Relaxed point defects in ZnGeN2 (C222)

Each is one defect in a periodic cell, named by the atoms that it adds and removes. Nearby atoms may have rearranged, and its site needn't be the most stable one. Unless it was free, the lattice is the bulk crystal's, which may come from another functional.

One interstitial Ge atom (Ge19N36Zn18, charge +1, atomic moments summing to 0.7 μB), loosely relaxed in r2SCAN:
73
Lattice="6.5661 -6.8659 0 -6.5661 -6.8659 0 0 4.5773 -9.0244" pbc="T T T"
Ge -2.178 2.269 -9.009
Ge -2.169 -6.764 -8.929
Ge 2.116 -2.308 -8.935
Zn 0.035 -0.038 -8.934
N 3.274 -5.726 -8.028
N -3.26 -3.408 -8.031
N 5.448 -3.438 -7.971
N 3.282 -1.131 -8.045
N 1.109 -7.885 -7.869
N 1.128 1.313 -7.876
N -1.072 -5.774 -7.808
N 1.068 -3.362 -7.831
N -1.092 -1.275 -7.834
Ge 0.025 2.461 -6.89
Ge 0.019 -6.859 -6.753
Zn -2.216 -4.557 -6.76
Zn 2.22 -4.595 -6.753
Zn 4.349 -2.263 -6.772
Zn -4.308 -2.231 -6.784
Zn -2.202 0.01 -6.772
Zn 2.285 0.036 -6.828
Ge -0.02 -2.329 -6.745
N -1.112 1.439 -5.864
N -1.098 -7.89 -5.663
N -5.435 -3.479 -5.695
N 1.177 -1.312 -5.731
N 1.132 -5.852 -5.645
N -1.083 -3.37 -5.642
N -3.271 -5.72 -5.506
N 3.277 -3.413 -5.504
N -3.223 -1.143 -5.458
Zn 0.385 0.317 -5.133
Ge -4.376 -4.549 -4.553
Ge 4.419 -4.518 -4.56
Zn 0.02 -9.13 -4.517
Ge -2.162 -6.858 -4.508
Ge 2.185 -6.889 -4.503
Zn 0.031 -4.608 -4.495
Ge -2.22 -2.426 -4.528
Ge 2.192 -2.288 -4.489
N -3.27 -8.005 -3.527
N 3.3 -5.714 -3.549
N -3.325 -3.484 -3.513
Ge -1.053 0.013 -3.489
N -1.085 -10.386 -3.38
N -5.403 -5.584 -3.398
N 1.117 -7.894 -3.342
N -1.092 -5.829 -3.347
N 1.136 -3.355 -3.344
N -1.312 -1.715 -3.107
Ge -0.01 -11.442 -2.276
Zn 2.212 -9.171 -2.255
Zn -2.188 -9.138 -2.257
Zn -4.345 -6.867 -2.276
Ge 0.014 -6.857 -2.245
Zn -2.227 -4.596 -2.235
Zn 2.238 -4.556 -2.216
Ge 0.035 -2.458 -2.136
Zn 3.997 -6.569 -1.8
N 1.101 -10.427 -1.165
N 1.097 -1.259 -1.167
N -1.085 -7.889 -1.144
N 1.13 -5.834 -1.126
N -3.294 -5.739 -0.973
N 5.454 -5.485 -1.031
N -1.093 -3.44 -1.028
N 3.305 -3.394 -0.965
N 3.197 -8.052 -0.902
Zn 0.022 -13.676 -0.05
Ge 2.178 -11.439 -0.004
Zn 0.012 -9.168 -0.016
Ge -4.361 -9.106 -0.004
Ge -2.157 -6.854 0.001

N in place of one Zn atom (Ge18N37Zn17, charge +1), loosely relaxed in r2SCAN:
72
Lattice="6.5661 -6.8659 0 -6.5661 -6.8659 0 0 4.5773 -9.0244" pbc="T T T"
Ge 2.099 -6.901 -8.998
Zn 0.002 -4.575 -9.019
Ge -2.18 -2.301 -9.012
Ge -4.33 -4.626 -8.872
N 5.753 -3.587 -8.119
N 3.309 -1.151 -8.065
N 3.278 -5.721 -8.048
N -3.265 -3.423 -7.977
N -1.104 -5.81 -7.856
N 1.102 -3.308 -7.87
N -1.109 -1.254 -7.871
N 1.108 -7.87 -7.817
N 1.129 1.172 -7.828
Ge 0.015 -6.849 -6.774
Zn 2.207 -4.57 -6.772
Ge -0.005 -2.287 -6.767
Zn -4.367 -2.236 -6.775
Zn 4.339 -2.2 -6.773
Zn -2.225 0.002 -6.778
Zn -2.185 -4.585 -6.721
Zn 2.262 -0.059 -6.735
Ge 0.119 2.251 -6.723
N -1.101 -7.886 -5.66
N 1.088 -1.251 -5.651
N -1.121 1.321 -5.721
N 1.096 -5.79 -5.643
N -5.418 -3.536 -5.648
N -1.098 -3.306 -5.64
N -3.282 -5.735 -5.472
N 3.309 -3.39 -5.531
N -3.28 -1.113 -5.486
Zn 0.021 -9.127 -4.525
Ge -2.177 -6.875 -4.489
Ge 2.183 -6.826 -4.513
Ge -4.379 -4.585 -4.486
Zn -0.011 -4.579 -4.505
Ge 4.4 -4.529 -4.516
Ge -2.205 -2.279 -4.526
Ge 2.177 -2.27 -4.518
Zn -0.025 0.02 -4.53
N -3.332 -7.994 -3.48
N 3.298 -5.681 -3.546
N -3.281 -3.435 -3.517
N -1.09 -10.351 -3.39
N 1.109 -7.872 -3.369
N -1.103 -5.839 -3.351
N -5.507 -5.599 -3.358
N -1.127 -1.238 -3.37
N 1.128 -3.299 -3.327
Zn 2.179 -9.154 -2.286
Zn -4.385 -6.798 -2.263
Zn -2.271 -4.648 -2.266
Ge -0.101 -2.356 -2.338
Ge -0.033 -11.407 -2.243
Zn -2.214 -9.146 -2.241
Ge 0.008 -6.864 -2.25
Zn 4.372 -6.821 -2.228
Zn 2.252 -4.576 -2.236
N 1.107 -10.398 -1.153
N 1.116 -5.824 -1.154
N 5.397 -5.512 -1.213
N -1.136 -3.392 -1.192
N -1.103 -7.889 -1.144
N 3.261 -7.998 -1.014
N -3.336 -5.76 -0.955
N 3.256 -3.387 -0.957
N 0.844 -1.31 -0.831
N -0.34 -0.985 -0.306
Ge -2.287 -2.37 -0.132
Ge -2.137 -11.428 -0.011
Ge 2.173 -6.863 -0.001
Zn -0.003 -4.609 -0.005

N in place of one Zn atom (Ge18N37Zn17, charge +3), loosely relaxed in r2SCAN:
72
Lattice="6.5661 -6.8659 0 -6.5661 -6.8659 0 0 4.5773 -9.0244" pbc="T T T"
Ge -2.156 -6.875 -8.996
Zn 0.025 -4.583 -8.987
Ge -2.183 -2.199 -8.976
N 3.28 -1.138 -8.051
N 3.283 -5.743 -8.016
N 5.406 -3.521 -7.927
N 1.115 -3.321 -7.867
N 1.067 1.241 -7.874
N -1.012 -5.912 -7.841
N -3.609 -3.216 -7.804
N -1.103 -1.227 -7.832
N 1.266 -8.303 -7.674
N -4.596 -2.503 -7.051
Ge -0.061 2.316 -6.88
Zn 2.206 -4.583 -6.756
Ge 0.025 -2.287 -6.765
Zn 4.297 -2.301 -6.772
Zn 2.203 -0.02 -6.778
Zn -2.147 -4.616 -6.719
Zn -2.208 0.026 -6.721
Ge 0.005 -6.947 -6.645
N -5.302 -3.266 -6.042
N 1.131 -5.882 -5.656
N -1.091 -3.325 -5.679
N 1.11 -1.253 -5.66
N -1.042 1.343 -5.655
N -1.147 -7.95 -5.635
N -3.271 -5.731 -5.533
N 3.274 -3.443 -5.488
N -3.241 -1.089 -5.47
Ge -4.286 -4.537 -4.56
Zn 0.012 -9.106 -4.501
Ge -2.195 -6.884 -4.494
Ge 2.197 -6.875 -4.458
Zn 0.009 -4.594 -4.508
Ge 4.4 -4.542 -4.498
Ge -2.151 -2.26 -4.542
Ge 2.169 -2.299 -4.513
Zn 0.026 0.019 -4.537
N -3.298 -8.018 -3.523
N 3.315 -5.702 -3.501
N -5.436 -5.52 -3.451
N -3.272 -3.39 -3.549
N -1.051 -10.37 -3.369
N -1.105 -5.854 -3.361
N 1.107 -3.34 -3.354
N -1.08 -1.229 -3.379
N 1.093 -7.909 -3.317
Ge 0.031 -11.423 -2.271
Zn -2.21 -9.133 -2.25
Zn -4.362 -6.854 -2.316
Zn 4.364 -6.87 -2.257
Zn -2.197 -4.575 -2.296
Ge -0.015 -2.304 -2.29
Zn 2.216 -9.162 -2.235
Ge -0.023 -6.868 -2.216
Zn 2.222 -4.565 -2.236
N 5.494 -5.588 -1.153
N -1.115 -3.325 -1.166
N 1.094 -1.237 -1.182
N 1.12 -10.464 -1.081
N -1.158 -7.899 -1.055
N 1.102 -5.826 -1.145
N 3.272 -8.007 -0.997
N -3.279 -5.743 -1.018
N 3.321 -3.361 -0.902
Zn -0.084 -0.061 -0.096
Ge 2.175 -6.866 -0.002
Ge -4.298 -4.6 -0.018
Zn -0.026 -4.599 -0.031
Ge -2.213 -2.303 -0.04
Ge 2.072 -2.32 -0.022

N in place of one Zn atom (Ge18N37Zn17, charge -1), loosely relaxed in r2SCAN:
72
Lattice="6.5661 -6.8659 0 -6.5661 -6.8659 0 0 4.5773 -9.0244" pbc="T T T"
Ge 2.106 -6.881 -8.993
Zn -0.003 -4.57 -9.02
Ge -2.207 -2.297 -9.017
Ge 2.162 2.272 -8.949
N 3.273 -5.722 -8.054
N 5.659 -3.641 -8.088
N 3.324 -1.159 -8.054
N -3.299 -3.427 -8.001
N 1.104 -3.309 -7.871
N -1.117 -1.262 -7.873
N 1.139 -7.797 -7.767
N -1.113 -5.786 -7.849
N 1.13 1.178 -7.831
Zn 4.489 -2.307 -6.884
Ge 0.007 -6.82 -6.758
Zn 2.221 -4.579 -6.775
Ge -0.01 -2.291 -6.769
Zn -4.396 -2.249 -6.787
Zn 2.261 -0.057 -6.754
Zn -2.243 0 -6.779
Ge 0.061 2.256 -6.762
Zn -2.232 -4.575 -6.734
N -1.116 -7.877 -5.673
N -5.434 -3.555 -5.662
N -1.114 -3.314 -5.651
N 1.093 -1.262 -5.658
N -1.109 1.272 -5.691
N 1.095 -5.772 -5.618
N 3.337 -3.397 -5.554
N -3.291 -5.739 -5.469
N -3.285 -1.133 -5.478
Zn 0.027 -9.114 -4.561
Ge -2.199 -6.892 -4.487
Ge 2.193 -6.825 -4.505
Ge -4.4 -4.596 -4.49
Zn -0.022 -4.571 -4.489
Ge 4.409 -4.547 -4.52
Ge -2.193 -2.284 -4.507
Ge 2.187 -2.298 -4.533
Zn -0.014 0 -4.505
N -3.358 -7.996 -3.48
N 3.326 -5.709 -3.533
N -3.292 -3.442 -3.526
N -1.082 -10.319 -3.43
N 1.11 -7.876 -3.367
N -1.118 -5.851 -3.35
N 1.129 -3.337 -3.365
N -1.098 -1.278 -3.356
N -5.504 -5.6 -3.337
Ge -0.034 -11.369 -2.259
Zn -2.233 -9.16 -2.253
Zn 2.211 -9.143 -2.268
Zn -2.289 -4.646 -2.256
Ge -0.044 -2.367 -2.268
Zn -4.508 -6.896 -2.154
Ge 0.001 -6.867 -2.25
Zn 4.465 -6.876 -2.154
Zn 2.266 -4.585 -2.25
N 5.315 -5.382 -1.292
N 1.107 -10.376 -1.155
N 1.12 -5.836 -1.154
N -1.14 -3.422 -1.19
N -1.117 -7.892 -1.147
N 3.284 -8.024 -0.991
N -3.352 -5.758 -0.961
N 3.241 -3.382 -0.958
N 0.882 -1.36 -0.965
N -0.219 -0.657 -0.194
Ge -2.186 -2.35 -0.061
Ge -2.158 -11.404 -0.009
Ge 2.198 -6.872 -0.004
Zn 0.003 -4.6 0

N in place of one Zn atom (Ge18N37Zn17, charge -3), loosely relaxed in r2SCAN:
72
Lattice="6.5661 -6.8659 0 -6.5661 -6.8659 0 0 4.5773 -9.0244" pbc="T T T"
Ge -1.825 -7.058 -8.963
Ge 2.263 -2.286 -9.022
N 3.219 -5.801 -8.107
N -3.307 -3.41 -8.069
N -0.394 -8.194 -7.997
N 3.382 -1.183 -8.043
N 1.104 -7.81 -7.885
N -1.089 -5.637 -7.854
N 1.14 -3.306 -7.894
N -1.093 -1.268 -7.896
N 1.16 1.184 -7.862
N 5.326 -3.834 -7.765
Zn -4.441 -2.284 -6.865
Zn 2.229 -4.613 -6.804
Zn -2.258 -4.524 -6.78
Ge 0.026 -2.292 -6.789
Zn 4.565 -2.302 -6.827
Zn 2.316 -0.053 -6.798
Zn -2.238 -0.005 -6.805
Ge -0.003 2.194 -6.799
Ge -0.157 -6.829 -6.737
N 1.076 -5.829 -5.673
N -5.483 -3.558 -5.716
N -1.092 -3.309 -5.677
N 1.142 -1.279 -5.675
N -1.078 1.153 -5.623
N -1.184 -7.826 -5.497
N -3.275 -5.711 -5.482
N 3.298 -3.456 -5.524
N -3.312 -1.17 -5.534
Zn -0.002 -9.119 -4.58
Ge 2.163 -6.857 -4.555
Ge -4.4 -4.562 -4.556
Zn 0.01 -4.58 -4.516
Ge 4.403 -4.603 -4.547
Ge -2.172 -2.282 -4.543
Ge 2.203 -2.333 -4.515
Zn 0.038 -0.051 -4.491
Ge -2.238 -6.848 -4.402
N 3.282 -5.752 -3.571
N -3.291 -3.421 -3.565
N -1.094 -10.345 -3.478
N -3.345 -8.021 -3.471
N 1.106 -7.884 -3.383
N -5.436 -5.598 -3.404
N 1.126 -3.376 -3.368
N -1.073 -1.317 -3.372
N -1.099 -5.795 -3.327
Ge -0.025 -11.419 -2.371
Zn 2.212 -9.137 -2.288
Zn 4.377 -6.931 -2.285
Ge 0.021 -6.848 -2.262
Zn -2.24 -4.563 -2.272
Zn -2.227 -9.217 -2.235
Zn -4.466 -6.899 -2.19
Zn 2.336 -4.576 -2.218
Ge 0.039 -2.326 -2.229
N 5.364 -5.529 -1.483
N 1.067 -10.386 -1.237
N -1.1 -7.881 -1.186
N 1.158 -5.85 -1.157
N -1.098 -3.384 -1.177
N 1.134 -1.362 -1.149
N 3.302 -8.056 -0.998
N -3.285 -5.734 -1.043
N 3.401 -3.511 -0.905
Ge 2.104 -11.468 -0.102
Zn 0.02 -9.118 -0.028
Ge -2.192 -6.868 -0.033
Zn 0.042 -4.597 -0.017
Ge -2.17 -2.367 -0.009
Ge 2.218 -2.353 -0.037

N in place of one Zn atom (Ge18N37Zn17, charge +2, atomic moments summing to 0.8 μB), loosely relaxed in r2SCAN:
72
Lattice="6.5661 -6.8659 0 -6.5661 -6.8659 0 0 4.5773 -9.0244" pbc="T T T"
Ge -2.154 -6.875 -9.005
Zn 0.026 -4.59 -8.99
Ge -2.205 -2.226 -8.959
Ge -4.327 -0.062 -8.998
N 3.28 -1.138 -8.053
N 3.277 -5.749 -8.016
N 5.4 -3.532 -7.931
N -3.599 -3.259 -7.857
N 1.114 -3.322 -7.864
N 1.06 1.234 -7.892
N -1.008 -5.918 -7.842
N -1.111 -1.235 -7.834
N 1.23 -8.281 -7.719
N -4.533 -2.485 -7.012
Ge -0.038 2.329 -6.88
Zn 2.208 -4.588 -6.752
Ge 0.018 -2.286 -6.766
Zn 4.306 -2.301 -6.778
Zn 2.199 -0.01 -6.789
Ge 0.037 -6.97 -6.669
Zn -2.142 -4.619 -6.733
Zn -2.195 0.038 -6.72
N -5.311 -3.291 -6.038
N -1.098 -3.322 -5.676
N 1.11 -1.252 -5.663
N -1.034 1.352 -5.657
N -1.137 -7.947 -5.642
N 1.123 -5.877 -5.647
N -3.271 -5.726 -5.537
N 3.277 -3.439 -5.489
N -3.214 -1.044 -5.434
Ge -4.299 -4.518 -4.583
Zn 0.038 -9.112 -4.522
Ge -2.191 -6.883 -4.504
Zn 0.001 -4.596 -4.51
Ge 4.408 -4.538 -4.498
Ge -2.154 -2.253 -4.535
Ge 2.167 -2.299 -4.513
Zn 0.025 0.024 -4.536
Ge 2.198 -6.854 -4.447
N -3.274 -3.392 -3.551
N -3.297 -8.017 -3.527
N 3.311 -5.678 -3.489
N -5.432 -5.515 -3.453
N -1.041 -10.362 -3.371
N -1.114 -5.855 -3.358
N 1.1 -3.341 -3.359
N -1.076 -1.229 -3.376
N 1.094 -7.903 -3.314
Ge 0.032 -11.426 -2.267
Zn -2.21 -9.137 -2.252
Zn -4.364 -6.852 -2.312
Zn 4.363 -6.869 -2.256
Zn -2.217 -4.582 -2.287
Ge -0.019 -2.302 -2.285
Zn 2.21 -9.173 -2.23
Ge -0.031 -6.871 -2.213
Zn 2.219 -4.553 -2.223
N 5.488 -5.593 -1.16
N -1.128 -3.33 -1.173
N 1.087 -1.245 -1.194
N 1.124 -10.476 -1.073
N -1.16 -7.904 -1.053
N 1.095 -5.829 -1.145
N 3.268 -8.01 -0.997
N -3.284 -5.747 -1.003
N 3.316 -3.364 -0.905
Zn -0.062 -0.049 -0.07
Ge 2.174 -6.866 -0.004
Zn -0.034 -4.597 -0.028
Ge -2.219 -2.311 -0.035
Ge 2.08 -2.298 -0.015

N in place of one Zn atom (Ge18N37Zn17, charge -2, atomic moments summing to 0.7 μB), loosely relaxed in r2SCAN:
72
Lattice="6.5661 -6.8659 0 -6.5661 -6.8659 0 0 4.5773 -9.0244" pbc="T T T"
N 3.322 -5.739 -8.112
N -3.274 -3.446 -8.075
N 0.12 -8.231 -8.035
N 3.289 -1.15 -8.047
N -1.138 -5.789 -7.876
N 1.114 -3.342 -7.892
N -1.093 -1.283 -7.902
N 1.11 1.241 -7.867
N 1.448 -7.784 -7.812
N 5.392 -3.646 -7.797
Zn 2.216 -4.655 -6.818
Zn -2.247 -4.575 -6.773
Zn -4.28 -2.333 -6.762
Ge 0.009 -2.309 -6.791
Zn 4.395 -2.305 -6.814
Zn -2.21 0.001 -6.804
Zn 2.223 -0.016 -6.781
Ge -0.017 2.278 -6.789
Ge -0.17 -6.913 -6.734
N 1.047 -5.883 -5.706
N -5.462 -3.539 -5.686
N -1.105 -3.332 -5.681
N 1.106 -1.281 -5.677
N -1.237 -7.898 -5.564
N -1.086 1.211 -5.644
N -3.307 -5.72 -5.477
N 3.249 -3.48 -5.52
N -3.249 -1.154 -5.499
Zn -0.026 -9.149 -4.555
Ge 2.165 -6.882 -4.561
Ge -4.412 -4.566 -4.513
Zn -0.001 -4.609 -4.541
Ge 4.381 -4.6 -4.535
Ge -2.153 -2.29 -4.514
Ge 2.166 -2.337 -4.523
Zn 0.015 -0.022 -4.506
Ge -2.264 -6.877 -4.436
N 3.257 -5.749 -3.568
N -3.36 -8.037 -3.491
N -3.274 -3.433 -3.544
N -1.107 -10.384 -3.428
N 1.103 -7.914 -3.394
N -1.094 -5.855 -3.373
N -5.472 -5.602 -3.369
N 1.081 -3.369 -3.386
N -1.078 -1.282 -3.363
Ge -0.041 -11.446 -2.28
Zn -2.248 -9.203 -2.263
Zn 2.218 -9.154 -2.279
Ge 0.008 -6.892 -2.277
Zn 4.373 -6.896 -2.262
Zn -2.154 -4.557 -2.304
Zn 2.24 -4.591 -2.268
Zn -4.437 -6.881 -2.209
Ge 0.038 -2.288 -2.24
N 5.319 -5.51 -1.33
N 1.111 -10.428 -1.193
N -1.084 -7.944 -1.18
N 1.112 -5.863 -1.167
N -1.083 -3.335 -1.17
N 1.107 -1.292 -1.167
N -3.187 -5.753 -1.105
N 3.292 -8.033 -1.001
N 3.261 -3.446 -0.964
Ge -4.277 -4.585 -0.134
Zn 0.022 -9.2 -0.005
Ge -2.165 -6.898 -0.046
Ge 2.208 -6.881 -0.011
Zn 0.02 -4.586 -0.016
Ge 4.424 -4.61 -0.031
Ge -2.12 -2.273 -0.004
Ge 2.138 -2.275 -0.03

N in place of one Ge atom (Ge17N37Zn18, charge -1, atomic moments summing to 1.6 μB), loosely relaxed in r2SCAN:
72
Lattice="6.5661 -6.8659 0 -6.5661 -6.8659 0 0 4.5773 -9.0244" pbc="T T T"
Ge 2.165 -6.913 -8.954
Zn 0.014 -4.552 -9.02
Ge -2.188 2.261 -9.013
N -3.332 -3.208 -8.212
N 3.289 -1.138 -8.052
N 3.274 -5.74 -8.014
N -1.125 -5.803 -7.878
N 5.459 -3.558 -7.87
N 1.153 1.309 -7.891
N 1.032 -7.899 -7.835
N 1.119 -3.312 -7.85
N -0.97 -1.08 -7.766
Zn -2.227 -4.451 -6.877
Zn 2.21 -4.57 -6.758
Zn 4.344 -2.29 -6.772
Zn -4.363 -2.247 -6.76
Ge -0.004 -2.229 -6.789
Zn -2.184 -0.019 -6.755
Zn 2.216 0.008 -6.779
Ge 0.018 2.288 -6.774
Ge -0.043 -6.834 -6.75
N -1.118 -7.898 -5.656
N 1.092 -5.822 -5.659
N -5.437 -3.537 -5.67
N -1.108 -3.308 -5.684
N -1.078 1.271 -5.653
N 1.148 -1.257 -5.64
N -3.255 -5.681 -5.535
N 3.299 -3.439 -5.483
N -3.281 -1.146 -5.486
Zn 0.016 -9.146 -4.506
Ge -2.182 -6.851 -4.516
Ge 2.183 -6.859 -4.518
Ge -4.37 -4.578 -4.514
Zn -0.032 -4.578 -4.515
Ge 4.417 -4.578 -4.512
Ge -2.181 -2.306 -4.513
Ge 2.185 -2.298 -4.506
Zn 0.015 -0.012 -4.529
N -3.279 -8.009 -3.536
N 3.297 -5.717 -3.539
N -3.256 -3.474 -3.491
N -1.073 -10.424 -3.371
N 1.14 -7.9 -3.383
N -5.444 -5.617 -3.36
N 1.09 -3.334 -3.366
N -1.113 -1.257 -3.373
N -1.104 -5.848 -3.344
Ge 0.019 -11.444 -2.252
Zn 2.218 -9.164 -2.251
Zn -2.186 -9.14 -2.27
Zn -4.367 -6.907 -2.276
Zn 4.343 -6.872 -2.257
Zn 2.211 -4.585 -2.269
Ge -0.042 -2.32 -2.276
Ge -0.003 -6.92 -2.237
Zn -2.229 -4.707 -2.155
N -0.975 -8.07 -1.255
N 1.124 -5.841 -1.175
N 5.453 -5.598 -1.159
N -1.132 -3.352 -1.151
N 1.038 -1.256 -1.192
N 1.16 -10.466 -1.135
N 3.29 -8.019 -0.971
N 3.276 -3.416 -1.007
N -3.33 -5.951 -0.818
Ge 2.162 -2.246 -0.07
Ge -2.187 -11.421 -0.014
N -2.634 -6.882 -0.023
Ge 2.168 -6.867 -0.001
Zn 6.535 -6.868 -0.004
Zn 0.008 -4.608 -0.009

N in place of one Ge atom (Ge17N37Zn18, charge -3), loosely relaxed in r2SCAN:
72
Lattice="6.5661 -6.8659 0 -6.5661 -6.8659 0 0 4.5773 -9.0244" pbc="T T T"
Zn 0.092 -4.61 -8.94
N -2.016 -3.358 -8.407
N 3.26 -5.663 -8.066
N 3.254 -1.151 -8.058
N -3.357 -3.498 -8.048
N 1.12 -7.891 -7.896
N 5.462 -3.512 -7.906
N 1.105 -3.277 -7.864
N 1.089 1.29 -7.914
N -1.108 -5.908 -7.826
N -0.929 -0.975 -7.745
Ge 0.022 -6.907 -6.763
Zn 2.221 -4.532 -6.791
Zn 4.336 -2.269 -6.789
Zn -4.269 -2.243 -6.831
Ge -0.06 -2.195 -6.827
Zn 2.152 0.001 -6.801
Zn -2.192 0.055 -6.825
Ge 0.009 2.319 -6.805
Zn -2.16 -4.638 -6.663
N -1.11 -7.909 -5.653
N 1.126 -5.814 -5.708
N -5.444 -3.503 -5.707
N -1.084 -3.288 -5.658
N -1.101 1.35 -5.66
N 1.127 -1.256 -5.636
N -3.235 -1.105 -5.554
N -3.323 -5.741 -5.495
N 3.287 -3.399 -5.492
Ge 2.227 -6.838 -4.569
Zn 0.001 0.03 -4.572
Zn 0.042 -9.123 -4.508
Ge -2.168 -6.84 -4.497
Zn 0.023 -4.553 -4.543
Ge -4.398 -4.547 -4.527
Ge 4.416 -4.506 -4.507
Ge -2.177 -2.269 -4.549
Ge 2.189 -2.25 -4.506
N 3.313 -5.682 -3.569
N -3.277 -3.409 -3.561
N -3.28 -7.979 -3.514
N 1.192 -7.863 -3.463
N -1.066 -5.773 -3.441
N -5.503 -5.566 -3.393
N 1.112 -3.303 -3.375
N -1.113 -1.215 -3.399
N -1.109 -10.334 -3.33
Ge 0.002 -11.39 -2.257
Zn 2.207 -9.124 -2.297
Ge -0.13 -7.045 -2.278
Zn 4.345 -6.835 -2.28
Zn 2.165 -4.627 -2.297
Ge -0.02 -2.268 -2.306
Zn -2.226 -9.057 -2.205
Zn -4.315 -6.807 -2.22
Zn -2.22 -4.638 -2.236
N 1.077 -10.343 -1.155
N 1.067 -5.871 -1.24
N 5.463 -5.585 -1.166
N -1.114 -3.282 -1.202
N 1.08 -1.248 -1.208
N -3.326 -5.667 -1.057
N 3.282 -7.978 -1.01
N 3.222 -3.512 -1.015
N -1.575 -8.343 -0.487
Ge 2.123 -6.843 -0.051
Ge -4.331 -4.592 -0.074
Zn -0.044 -4.623 -0.09
Ge 2.138 -2.32 -0.08
Zn -6.54 -6.845 -0.031
Ge 4.37 -4.581 0.001
Ge -2.182 -2.273 -0.036

N in place of one Ge atom (Ge17N37Zn18, charge -2, atomic moments summing to 0.8 μB), loosely relaxed in r2SCAN:
72
Lattice="6.5661 -6.8659 0 -6.5661 -6.8659 0 0 4.5773 -9.0244" pbc="T T T"
Ge 2.147 -6.927 -8.952
Zn 0.042 -4.551 -8.997
Ge -2.194 2.249 -9.015
N -3.4 -3.206 -8.203
N 3.292 -1.132 -8.053
N 3.264 -5.744 -8.015
N -1.135 -5.789 -7.869
N 5.449 -3.563 -7.868
N 1.152 1.308 -7.888
N 1.002 -7.892 -7.82
N 1.138 -3.301 -7.834
N -0.899 -1.027 -7.724
Zn -2.25 -4.412 -6.906
Zn 2.22 -4.563 -6.757
Zn 4.343 -2.284 -6.768
Zn -4.388 -2.248 -6.759
Ge 0.007 -2.204 -6.785
Zn -2.175 -0.027 -6.775
Zn 2.208 0.006 -6.772
Ge 0.015 2.28 -6.775
Ge -0.057 -6.821 -6.739
N 1.094 -5.807 -5.665
N -5.453 -3.539 -5.661
N -1.102 -3.307 -5.687
N -1.082 1.273 -5.656
N -1.127 -7.89 -5.644
N 1.173 -1.263 -5.61
N -3.256 -5.678 -5.531
N 3.306 -3.434 -5.475
N -3.269 -1.15 -5.511
Zn 0.014 -9.139 -4.486
Ge 2.206 -6.851 -4.549
Ge -2.186 -6.842 -4.499
Ge -4.375 -4.577 -4.513
Zn -0.04 -4.578 -4.512
Ge 4.428 -4.577 -4.515
Ge -2.186 -2.314 -4.523
Ge 2.198 -2.298 -4.484
Zn 0.011 -0.015 -4.54
N -3.279 -8.001 -3.512
N 3.307 -5.714 -3.549
N -3.256 -3.478 -3.49
N -1.079 -10.429 -3.376
N 1.184 -7.887 -3.43
N -5.462 -5.612 -3.368
N 1.089 -3.339 -3.36
N -1.121 -1.262 -3.378
N -1.096 -5.851 -3.333
Zn 2.202 -9.161 -2.255
Zn -4.395 -6.898 -2.27
Zn 4.342 -6.871 -2.258
Zn 2.221 -4.585 -2.271
Ge -0.055 -2.328 -2.278
Ge 0.017 -11.427 -2.248
Zn -2.178 -9.125 -2.249
Ge 0.026 -6.955 -2.25
Zn -2.251 -4.745 -2.122
N -0.818 -8.198 -1.353
N 1.143 -5.846 -1.19
N 5.444 -5.587 -1.158
N -1.14 -3.364 -1.155
N 1.011 -1.26 -1.195
N 1.174 -10.479 -1.135
N 3.292 -8.02 -0.971
N 3.266 -3.404 -1.002
N -3.392 -5.949 -0.812
N -2.645 -6.909 -0.054
Ge 2.143 -2.236 -0.06
Ge -2.192 -11.402 -0.011
Ge 2.167 -6.865 -0.001
Zn 6.522 -6.863 -0.001
Zn 0.022 -4.621 -0.021

Zn in place of one N atom (Ge18N35Zn19, charge +3), loosely relaxed in r2SCAN:
72
Lattice="6.5661 -6.8659 0 -6.5661 -6.8659 0 0 4.5773 -9.0244" pbc="T T T"
Zn -0.024 -4.533 -9.012
Ge 2.166 -2.272 -9.017
Zn 0.012 0.002 -9.019
Ge 4.349 0.021 -9.011
Ge 2.138 2.261 -9.011
Zn -4.959 -1.775 -8.249
N -3.418 -3.284 -8.066
N 3.297 -5.677 -8.032
N 3.274 -1.134 -8.033
N -1.084 -5.841 -7.884
N 1.087 -3.304 -7.875
N -1.108 -1.229 -7.862
N 5.459 -3.533 -7.844
N 1.092 1.261 -7.848
Ge -0.02 -6.896 -6.759
Zn 2.183 -4.546 -6.766
Ge 0.003 -2.268 -6.765
Zn 4.311 -2.283 -6.752
Zn -2.21 0.015 -6.76
Zn 2.206 -0.007 -6.752
Zn -2.162 -4.623 -6.715
Ge -0.006 2.278 -6.743
Zn -4.032 -2.609 -6.296
N -1.111 -7.922 -5.666
N 1.099 -5.861 -5.71
N -1.115 -3.305 -5.665
N 1.084 -1.238 -5.653
N -1.125 1.272 -5.659
N -5.492 -3.592 -5.58
N -3.284 -5.72 -5.484
N 3.255 -3.426 -5.502
N -3.23 -1.107 -5.438
Zn -0.026 -9.147 -4.487
Ge -2.175 -6.872 -4.509
Ge 2.16 -6.846 -4.504
Zn 0.001 -4.581 -4.525
Ge 4.364 -4.556 -4.523
Ge 2.164 -2.278 -4.523
Zn -0.012 0.018 -4.519
Ge -4.389 -4.632 -4.441
Ge -2.113 -2.268 -4.448
N -3.287 -8.008 -3.536
N 3.254 -5.693 -3.54
N -3.279 -3.421 -3.517
N -1.134 -10.394 -3.365
N 1.081 -7.877 -3.372
N -1.095 -5.834 -3.37
N 1.097 -3.319 -3.364
N -5.485 -5.625 -3.316
N -1.08 -1.221 -3.316
Ge -0.032 -11.415 -2.29
Zn -2.233 -9.143 -2.259
Zn 2.24 -9.068 -2.313
Zn -4.347 -6.887 -2.291
Zn 4.29 -6.835 -2.302
Zn -2.152 -4.551 -2.308
Zn 2.205 -4.565 -2.25
Ge 0.009 -2.299 -2.264
Ge 0.002 -6.853 -2.247
N 1.059 -10.313 -1.218
N -1.131 -7.882 -1.151
N 5.42 -5.548 -1.172
N 1.102 -5.821 -1.147
N -1.097 -3.315 -1.142
N 1.099 -1.226 -1.132
N 3.293 -7.989 -0.977
N -3.294 -5.703 -1.012
N 3.271 -3.394 -0.961
Zn 6.178 -7.04 -0.275
Ge 2.314 -11.171 -0.234
Ge -2.13 -6.822 -0.006
Ge -2.161 -2.264 -0.007
